Relaxed structures: Fm-3m KBr(100) on I23 Bi12GeO20(100)

5 cells of KBr(100) on 1 of Bi12GeO20(100), with [031] along [001]; the film is strained by −2.3% and −2.3% in the plane and +0.5% along its normal. The learned potential PET-MAD placed the film on the substrate, for up to three pairs of terminations. DFT then relaxed up to 6 Å on each side of the interface, with the rest of the substrate held and the rest of the film rigid, and the same atoms of each slab alone.

The interface (48 Bi, 30 Br, 4 Ge, 30 K and 80 O atoms), relaxed in r2SCAN+rVV10:
192
Lattice="10.1127 0 0 0 10.1127 0 0 0 51.84" pbc="T T F"
O 3.459 5.045 6.755
O 6.66 5.067 6.758
Bi 5 3.392 7.211
Bi 5.116 6.715 7.211
Bi 6.849 0.262 7.256
Bi 3.261 9.844 7.26
O 7.903 2.098 7.58
O 2.202 8.006 7.575
O 0.222 3.726 7.712
O 9.889 6.387 7.712
O 5.136 1.267 7.902
O 4.972 8.838 7.908
Bi 1.959 4.95 8.258
Bi 8.158 5.164 8.264
Bi 9.818 1.906 8.524
O 3.146 3.088 8.459
O 6.968 7.024 8.463
Bi 0.289 8.207 8.524
O 2.481 0.173 9.125
O 7.629 9.938 9.125
O 5.867 3.922 9.223
O 4.243 6.187 9.221
Bi 3.268 1.909 10.258
O 8.792 2.553 10.298
Ge 5.055 5.056 10.32
O 1.318 7.559 10.296
Bi 6.843 8.205 10.258
O 1.328 2.568 10.544
O 8.782 7.541 10.547
Bi 6.854 1.759 10.561
Bi 3.256 8.353 10.56
O 3.977 4.139 11.35
O 6.13 5.974 11.354
O 7.649 0.158 11.784
O 2.467 9.956 11.782
Bi 0.152 1.771 12.222
Bi 8.288 4.904 12.167
Bi 1.825 5.208 12.167
Bi 9.961 8.342 12.222
O 7.036 3.077 12.377
O 3.077 7.036 12.377
O 4.934 1.349 12.897
O 5.179 8.764 12.897
O 9.99 3.708 12.953
O 0.123 6.405 12.953
O 1.98 1.98 13.474
O 8.133 8.133 13.474
Bi 5.208 3.286 13.628
Bi 4.904 6.827 13.628
Bi 3.231 0.152 13.683
Bi 6.881 9.961 13.683
O 2.557 4.934 14.105
O 7.556 5.179 14.105
O 9.09 1.023 14.43
O 1.023 9.09 14.43
O 6.405 2.5 15.331
Bi 1.771 3.231 15.301
Bi 8.342 6.881 15.301
O 3.708 7.613 15.331
Ge 0 0 15.453
O 3.708 2.5 15.576
Bi 8.342 3.231 15.605
Bi 1.771 6.881 15.605
O 6.405 7.613 15.576
O 1.023 1.023 16.476
O 9.09 9.09 16.476
O 7.556 4.934 16.802
O 2.557 5.179 16.802
Bi 6.881 0.152 17.224
Bi 3.231 9.961 17.224
Bi 4.904 3.286 17.278
Bi 5.208 6.827 17.278
O 8.133 1.98 17.433
O 1.98 8.133 17.433
O 5.179 1.349 18.01
O 0.123 3.708 17.953
O 9.99 6.405 17.953
O 4.934 8.764 18.01
O 3.077 3.077 18.53
O 7.036 7.036 18.53
Bi 9.961 1.771 18.685
Bi 1.825 4.904 18.739
Bi 8.288 5.208 18.739
Bi 0.152 8.342 18.685
O 2.5 0.123 19.161
O 7.613 9.99 19.161
O 6.079 4.033 19.487
O 4.033 6.079 19.487
Bi 3.286 1.825 20.357
O 8.764 2.557 20.387
O 1.349 7.556 20.387
Bi 6.827 8.288 20.357
Ge 5.056 5.056 20.51
O 1.349 2.557 20.632
O 8.764 7.556 20.632
Bi 6.827 1.825 20.662
Bi 3.286 8.288 20.662
O 3.972 4.075 21.515
O 6.14 6.037 21.516
O 7.595 0.16 21.908
O 2.517 9.953 21.908
Bi 1.989 5.16 22.25
Bi 0.162 1.726 22.305
O 6.922 3.212 22.346
Bi 8.123 4.954 22.25
O 3.192 6.9 22.345
Bi 9.95 8.388 22.306
O 4.992 1.327 23.044
O 5.12 8.787 23.043
O 9.671 3.55 23.22
O 0.443 6.564 23.221
O 1.988 2.035 23.513
O 8.125 8.078 23.514
Bi 3.3 0.14 23.859
Bi 5.197 3.239 23.909
Bi 4.915 6.874 23.908
Bi 6.812 9.973 23.859
O 2.482 4.986 24.289
O 7.631 5.129 24.29
O 9.259 1.178 24.491
O 0.851 8.935 24.493
O 6.734 2.454 25.179
Bi 8.62 3.257 25.206
Bi 1.492 6.857 25.207
O 3.377 7.661 25.177
Ge 10.111 0.001 25.544
O 3.905 2.316 25.523
Bi 1.965 2.922 25.491
Bi 8.146 7.195 25.494
O 6.205 7.801 25.522
O 1.297 0.894 26.279
O 8.81 9.224 26.279
K 5.771 2.818 27.745
K 4.34 7.32 27.743
Br 2.95 4.246 28.318
Br 7.158 5.893 28.329
Br 8.987 2.156 28.471
Br 1.124 7.978 28.47
K 2.031 0.948 28.742
K 8.081 9.186 28.744
Br 5.056 0.012 28.797
K 10.111 5.068 28.895
Br 6.042 3.048 31.846
K 3.073 4.101 31.826
K 7.035 6.052 31.828
Br 4.067 7.104 31.848
K 5.055 0.02 31.949
Br 1.972 1.079 31.933
K 9.027 2.044 31.874
K 1.082 8.107 31.873
Br 8.137 9.073 31.935
Br 10.111 5.076 31.989
Br 5.054 0.021 35.178
K 2.02 1.033 35.178
Br 9.099 2.044 35.178
K 6.065 3.055 35.178
Br 3.031 4.067 35.178
K 10.11 5.078 35.178
Br 7.076 6.089 35.178
K 4.042 7.1 35.178
Br 1.009 8.112 35.178
K 8.087 9.123 35.178
K 5.054 0.021 38.469
Br 2.02 1.033 38.469
K 9.099 2.044 38.469
Br 6.065 3.055 38.469
K 3.031 4.067 38.469
Br 10.11 5.078 38.469
K 7.076 6.089 38.469
Br 4.042 7.1 38.469
K 1.009 8.112 38.469
Br 8.087 9.123 38.469
Br 5.062 0.022 41.749
Br 9.107 2.044 41.749
Br 3.04 4.067 41.749
Br 7.085 6.09 41.749
Br 1.017 8.112 41.749
K 2.03 1.034 41.758
K 6.075 3.056 41.758
K 0.007 5.079 41.758
K 4.053 7.101 41.758
K 8.098 9.124 41.758
K 5.059 0.017 45.024
K 9.104 2.039 45.024
K 3.036 4.062 45.024
K 7.081 6.084 45.024
K 1.014 8.107 45.024
Br 2.024 1.028 45.052
Br 6.069 3.051 45.052
Br 0.002 5.073 45.052
Br 4.047 7.096 45.052
Br 8.092 9.118 45.052

The strained slab of Fm-3m KBr(100) alone (30 Br and 30 K atoms), relaxed in r2SCAN+rVV10:
60
Lattice="10.1127 0 0 0 10.1127 0 0 0 30.24" pbc="T T F"
K 6.84 0.736 6.919
Br 3.811 1.748 6.897
K 0.774 2.761 6.928
Br 7.851 3.769 6.895
K 4.814 4.778 6.917
Br 1.785 5.797 6.893
K 8.861 6.803 6.914
Br 5.826 7.818 6.893
K 2.794 8.829 6.918
Br 9.872 9.838 6.894
Br 6.839 0.741 10.195
K 3.807 1.747 10.188
Br 0.766 2.762 10.194
K 7.843 3.78 10.183
Br 4.809 4.785 10.194
K 1.773 5.795 10.183
Br 8.855 6.807 10.192
K 5.823 7.818 10.182
Br 2.785 8.831 10.198
K 9.874 9.839 10.185
K 6.835 0.744 13.474
Br 3.801 1.755 13.474
K 0.767 2.767 13.474
Br 7.846 3.778 13.474
K 4.812 4.789 13.474
Br 1.778 5.8 13.474
K 8.857 6.812 13.474
Br 5.823 7.823 13.474
K 2.789 8.834 13.474
Br 9.868 9.845 13.474
Br 6.835 0.744 16.764
K 3.801 1.755 16.764
Br 0.767 2.767 16.764
K 7.846 3.778 16.764
Br 4.812 4.789 16.764
K 1.778 5.8 16.764
Br 8.857 6.812 16.764
K 5.823 7.823 16.764
Br 2.789 8.834 16.764
K 9.868 9.845 16.764
Br 3.809 1.756 20.045
Br 7.854 3.778 20.045
Br 1.787 5.801 20.045
Br 5.832 7.823 20.045
Br 9.877 9.846 20.045
K 6.845 0.745 20.054
K 0.777 2.768 20.054
K 4.822 4.79 20.054
K 8.867 6.813 20.054
K 2.8 8.835 20.054
Br 6.839 0.74 23.348
K 3.806 1.75 23.319
Br 0.771 2.762 23.348
K 7.851 3.773 23.319
Br 4.816 4.785 23.348
K 1.783 5.795 23.319
Br 8.861 6.807 23.348
K 5.828 7.818 23.319
Br 2.794 8.83 23.348
K 9.873 9.84 23.319

The interface (48 Bi, 30 Br, 4 Ge, 30 K and 80 O atoms), relaxed in r2SCAN+rVV10:
192
Lattice="10.1127 0 0 0 10.1127 0 0 0 51.84" pbc="T T F"
O 8.972 1.001 6.502
O 1.145 9.11 6.506
Ge 0.001 0 7.341
Bi 8.149 2.859 7.339
Bi 1.971 7.251 7.334
O 6.221 2.245 7.397
O 3.896 7.87 7.404
Bi 1.538 3.21 7.721
Bi 8.581 6.895 7.721
O 3.36 2.311 7.907
O 6.755 7.786 7.906
O 0.919 1.095 8.412
O 9.195 9.016 8.411
O 7.653 5.002 8.569
O 2.462 5.104 8.567
Bi 6.803 0.087 9.032
Bi 4.951 3.212 8.982
Bi 5.166 6.891 8.985
Bi 3.314 10.018 9.033
O 8.195 2.045 9.316
O 1.918 8.063 9.313
O 0.509 3.506 9.654
O 9.601 6.607 9.655
O 5.13 1.319 9.901
O 4.985 8.787 9.903
Bi 9.955 1.7 10.582
O 3.253 3.267 10.607
Bi 2.003 4.959 10.628
Bi 8.112 5.151 10.63
O 6.859 6.84 10.609
Bi 0.159 8.413 10.581
O 2.491 0.169 10.983
O 7.625 9.943 10.982
O 6.146 4.064 11.393
O 3.967 6.046 11.389
Bi 3.286 1.825 12.231
Bi 6.827 8.288 12.231
O 8.764 2.557 12.261
O 1.349 7.556 12.261
Ge 5.056 5.056 12.384
Bi 6.827 1.825 12.536
O 1.349 2.557 12.506
O 8.764 7.556 12.506
Bi 3.286 8.288 12.536
O 4.033 4.033 13.407
O 6.079 6.079 13.407
O 7.613 0.123 13.732
O 2.5 9.99 13.732
Bi 0.152 1.771 14.209
Bi 8.288 4.904 14.154
Bi 1.825 5.208 14.154
Bi 9.961 8.342 14.209
O 7.036 3.077 14.363
O 3.077 7.036 14.363
O 4.934 1.349 14.883
O 9.99 3.708 14.94
O 0.123 6.405 14.94
O 5.179 8.764 14.883
O 1.98 1.98 15.46
O 8.133 8.133 15.46
Bi 5.208 3.286 15.615
Bi 4.904 6.827 15.615
Bi 3.231 0.152 15.669
Bi 6.881 9.961 15.669
O 2.557 4.934 16.091
O 7.556 5.179 16.091
O 9.09 1.023 16.417
O 1.023 9.09 16.417
O 6.405 2.5 17.317
Bi 1.771 3.231 17.288
Bi 8.342 6.881 17.288
O 3.708 7.613 17.317
Ge 0 0 17.44
O 3.708 2.5 17.562
Bi 8.342 3.231 17.592
Bi 1.771 6.881 17.592
O 6.405 7.613 17.562
O 1.023 1.023 18.463
O 9.09 9.09 18.463
O 7.556 4.934 18.789
O 2.557 5.179 18.789
Bi 6.881 0.152 19.21
Bi 3.231 9.961 19.21
Bi 4.904 3.286 19.265
Bi 5.208 6.827 19.265
O 8.133 1.98 19.42
O 1.98 8.133 19.42
O 0.123 3.708 19.94
O 9.99 6.405 19.94
O 5.179 1.349 19.996
O 4.934 8.764 19.997
O 3.077 3.077 20.517
O 7.036 7.036 20.517
Bi 9.961 1.771 20.671
Bi 1.825 4.904 20.726
Bi 8.288 5.208 20.726
Bi 0.152 8.342 20.671
O 2.504 0.149 21.137
O 7.668 9.944 21.1
O 4.035 6.155 21.396
O 5.992 4.042 21.509
Bi 3.292 1.8 22.3
O 8.763 2.558 22.329
Bi 6.824 8.334 22.282
Ge 4.958 5.096 22.45
O 1.272 7.626 22.511
Bi 6.834 1.849 22.589
O 1.339 2.522 22.649
O 8.749 7.53 22.557
Bi 3.251 8.188 22.871
O 3.754 4.121 23.315
O 6.002 6.092 23.484
O 7.644 0.148 23.758
O 2.506 9.983 23.936
O 6.975 3.066 24.335
Bi 8.558 4.762 24.297
Bi 9.828 8.061 24.324
Bi 0.366 1.685 24.367
O 3.341 6.779 24.567
O 5.123 8.923 24.95
Bi 2.608 4.801 25.011
O 0.011 6.191 25.074
O 4.994 1.492 25.171
O 9.797 3.406 25.317
O 7.694 7.923 25.289
O 2.123 2.125 25.512
Bi 5.606 6.724 25.524
Bi 6.859 9.87 25.623
Bi 3.359 0.373 25.793
O 7.276 5.106 25.968
O 4.432 4.591 26.126
Bi 6.045 3.193 26.204
K 8.866 6.56 27.596
Br 9.948 9.859 27.688
K 0.773 2.898 27.865
Br 1.829 5.852 28.567
Br 5.856 7.959 28.744
Br 3.957 1.759 28.892
K 4.81 4.891 29.005
K 2.695 8.856 28.974
Br 7.941 3.765 29.091
K 7.111 0.744 29.157
K 1.712 5.737 32.005
Br 0.782 2.703 32.117
K 5.862 7.814 32.147
K 3.807 1.761 32.174
K 7.901 3.84 32.234
Br 4.798 4.807 32.21
Br 8.874 6.877 32.154
Br 2.802 8.797 32.159
K 9.9 9.84 32.239
Br 6.866 0.75 32.27
K 6.846 0.741 35.462
Br 3.812 1.752 35.462
K 0.778 2.764 35.462
Br 7.857 3.775 35.462
K 4.823 4.786 35.462
Br 1.789 5.798 35.462
K 8.868 6.809 35.462
Br 5.834 7.82 35.462
K 2.8 8.831 35.462
Br 9.879 9.842 35.462
Br 6.846 0.741 38.752
K 3.812 1.752 38.752
Br 0.778 2.764 38.752
K 7.857 3.775 38.752
Br 4.823 4.786 38.752
K 1.789 5.798 38.752
Br 8.868 6.809 38.752
K 5.834 7.82 38.752
Br 2.8 8.831 38.752
K 9.879 9.842 38.752
K 6.856 0.742 42.042
Br 3.82 1.753 42.033
K 0.788 2.765 42.042
Br 7.865 3.775 42.033
K 4.833 4.787 42.042
Br 1.798 5.798 42.033
K 8.878 6.81 42.042
Br 5.843 7.82 42.033
K 2.811 8.832 42.042
Br 9.888 9.843 42.033
Br 6.85 0.737 45.336
K 3.817 1.747 45.307
Br 0.782 2.759 45.336
K 7.862 3.77 45.307
Br 4.827 4.782 45.336
K 1.794 5.793 45.307
Br 8.872 6.804 45.336
K 5.839 7.815 45.307
Br 2.805 8.827 45.336
K 9.884 9.838 45.307
